Relaxed surfaces of TeCd5S4 (I-4)

Miller indices refer to the conventional cell with roughly a = 9.4 Å, c = 6.0 Å. A slab's termination, or an adsorbate's site, needn't be the most stable one. Unless it was free, the lattice is the bulk crystal's, which may come from another functional.

A (210) slab (25 Cd, 20 S and 5 Te atoms), relaxed in r2SCAN+rVV10:
50
Lattice="5.9854 0 0 0 21.1169 0 0 0 23.1152" pbc="T T F"
Te 2.96 6.348 6.887
S 3.024 14.801 7.187
S 2.932 18.872 7.22
S 2.946 2.174 7.268
S 2.989 10.614 7.275
Cd 3.907 21.073 7.686
Cd 4.319 4.149 7.825
Cd 4.27 8.576 7.803
Cd 4.128 12.709 7.859
Cd 4.203 16.864 7.867
Cd 1.503 14.746 9.196
Cd 1.575 6.381 9.33
Te 0.101 0.004 9.394
Cd 1.618 10.552 9.381
S 0.116 12.62 9.388
Cd 1.733 18.849 9.439
Cd 1.727 2.282 9.473
S 0.133 4.274 9.528
S 0.116 8.484 9.483
S 0.122 16.87 9.466
S 3.06 6.276 11.45
Cd 4.471 8.404 11.462
S 3.092 10.559 11.5
Cd 4.728 12.535 11.518
Cd 4.59 4.223 11.558
Te 3.053 14.782 11.558
Cd 4.728 17.028 11.597
S 3.092 19.004 11.616
Cd 4.471 0.043 11.653
S 3.06 2.171 11.665
S 0.133 4.172 13.587
Cd 1.727 6.165 13.642
S 0.122 12.694 13.649
S 0.116 21.08 13.632
Te 0.101 8.443 13.721
Cd 1.733 10.714 13.676
S 0.116 16.944 13.727
Cd 1.618 19.012 13.734
Cd 1.575 2.066 13.785
Cd 1.503 14.818 13.919
Cd 4.203 12.699 15.249
Cd 4.319 4.298 15.29
Cd 4.128 16.854 15.256
Cd 4.27 20.988 15.312
Cd 3.907 8.491 15.429
S 2.946 6.272 15.847
S 2.989 18.95 15.84
S 2.932 10.692 15.895
S 3.024 14.762 15.928
Te 2.96 2.099 16.229

A (132) slab (25 Cd, 20 S and 5 Te atoms), relaxed in r2SCAN+rVV10 with the first 10 atoms held:
50
Lattice="7.3177 0 0 -2.422 17.254 0 0 0 23.1936" pbc="T T F"
Cd 1.146 4.347 11.418
S 6.078 3.507 11.595
S 1.179 6.888 11.64
Cd 3.626 7.563 11.588
Te 3.672 10.356 11.61
S -1.161 13.814 11.567
Cd 1.237 14.67 11.61
S 1.273 17.215 11.638
Cd -1.012 11.285 11.658
Cd 6.031 0.975 11.776
Te 1.121 7.025 7.009
S 3.693 10.404 7.235
S 3.488 0.059 7.267
S 5.949 3.567 7.261
S -1.218 13.76 7.328
Cd 5.621 1.18 7.705
Cd 0.881 4.412 7.812
Cd 3.504 8.039 7.924
Cd -1.489 11.39 7.939
Cd 0.872 14.945 7.919
Cd 2.412 11.249 9.226
Cd 4.901 4.311 9.431
Cd 4.874 14.452 9.409
Cd 2.628 0.896 9.497
S 2.491 3.453 9.456
Cd 0.059 7.763 9.501
S 2.418 13.782 9.505
Te 4.892 17.24 9.504
S 4.962 6.856 9.56
S 0.068 10.326 9.554
S 2.503 13.789 13.64
Te 2.466 3.432 13.7
S 4.936 6.908 13.693
Cd 4.933 14.629 13.693
S 4.893 17.206 13.727
Cd 2.447 0.642 13.794
Cd 5.087 4.374 13.808
Cd 0.012 7.796 13.756
S 0.06 10.346 13.751
Cd 2.425 11.261 13.991
Cd 5.825 1.145 15.346
Cd 3.322 7.977 15.266
Cd 1.082 14.906 15.339
Cd -1.579 11.303 15.359
Cd 0.806 4.693 15.486
S 3.693 0.036 15.902
S 1.113 7.085 15.913
S 6.024 3.519 15.982
S 3.582 10.318 16.01
Te -1.325 13.904 16.196

A (310) slab (40 Cd, 32 S and 8 Te atoms), relaxed in r2SCAN+rVV10 with the first 30 atoms held:
80
Lattice="11.9707 0 0 2.9927 14.9319 0 0 0 26.3255" pbc="T T F"
Cd 4.338 12.29 11.218
Cd 10.323 12.29 11.218
S 3.002 10.147 11.437
S 8.987 10.147 11.437
Cd 4.64 8.202 11.63
Cd 10.626 8.202 11.63
Te 2.993 5.973 11.975
Te 8.978 5.973 11.975
Cd 4.64 3.743 12.32
Cd 10.626 3.743 12.32
S 3.002 1.798 12.512
S 8.987 1.798 12.512
Cd 7.331 14.587 12.732
Cd 13.316 14.587 12.732
S 5.976 12.483 13.163
S 11.962 12.483 13.163
Cd 7.482 10.452 13.468
Cd 13.467 10.452 13.468
S 5.976 8.422 13.773
S 11.962 8.422 13.773
Cd 1.345 6.318 14.204
Cd 7.331 6.318 14.204
S 5.994 4.174 14.424
S 11.98 4.174 14.424
Cd 1.648 2.23 14.616
Cd 7.633 2.23 14.616
Te 0 0 14.961
Te 5.985 0 14.961
Cd 4.64 12.702 15.306
Cd 10.626 12.702 15.306
S 9.127 9.677 7.144
S 2.828 5.235 7.654
S 8.937 5.355 7.657
Cd 9.928 7.604 7.94
S 2.816 1.173 8.307
S 8.864 1.273 8.354
Cd 4.436 6.719 8.478
Cd 10.03 3.401 8.648
Cd 4.009 3.245 8.663
Te 5.629 11.858 8.749
Te 11.62 11.982 8.655
Cd 7.801 10.163 9.096
Cd 7.052 14.126 9.136
Cd 13.077 14.218 9.176
S 12.006 7.781 9.527
S 6.138 7.888 9.592
Cd 1.331 5.637 9.72
Cd 7.47 5.662 9.655
Cd 13.122 10.042 9.764
S 5.978 3.603 10.149
S 11.993 3.53 10.195
Cd 1.51 1.47 10.434
Cd 7.466 1.509 10.42
S 2.977 14.403 10.82
S 8.936 14.406 10.765
S 3.067 10.661 15.452
S 8.998 10.712 15.494
Cd 4.484 8.567 15.892
Cd 10.45 8.664 15.874
S 9.015 6.535 16.122
S 2.981 6.452 16.165
Cd 4.563 4.411 16.5
Cd 10.425 4.442 16.465
S 3.216 2.215 16.643
Cd 9.815 0.171 16.716
S 8.894 2.473 16.825
Cd 13.25 11.039 17.109
Cd 7.175 10.987 17.177
S 5.853 13.032 17.465
S 11.847 13.017 17.493
Cd 7.622 14.777 17.508
Cd 1.541 3.346 17.825
Cd 7.168 6.63 17.789
Cd 13.093 6.82 17.788
Te 5.794 8.922 18.347
Cd 6.798 2.442 18.444
Te 11.749 9.081 18.351
S 5.868 4.714 18.603
S 11.84 4.777 18.597
S 6.147 0.345 19.302

A (121) slab (15 Cd, 12 S and 3 Te atoms), relaxed in r2SCAN+rVV10 with the first 10 atoms held:
30
Lattice="7.3177 0 0 -3.646 10.5696 0 0 0 24.0485" pbc="T T F"
Cd 4.807 3.513 10.641
S 2.471 2.493 10.709
Cd -1.211 10.562 11.19
S 3.709 9.715 11.319
Cd 3.858 7.255 11.914
Te 1.224 6.336 12.053
Cd 1.178 3.595 12.59
S 6.049 2.944 12.776
Cd 6.016 0.41 13.066
S -0.016 10.192 13.408
S 3.408 8.828 7.125
S 1.064 5.471 7.67
Cd -1.782 9.142 8.011
Cd 3.143 6.579 8.226
Te 5.817 2.291 8.257
Cd 0.939 3.325 8.931
Cd 2.517 10.282 9.107
S 0.103 9.252 9.395
Cd -0.012 6.638 9.626
S 4.857 5.999 9.913
S 4.964 6.631 14.068
Cd -0.079 7.748 14.236
S 2.475 3.441 14.759
Cd 2.098 0.994 14.876
Cd 4.956 4.095 14.881
Cd 3.355 7.964 15.424
Te 7.015 0.115 15.73
Cd 0.727 4.757 16.196
S 1.188 7.182 16.288
S -1.22 3.616 16.934
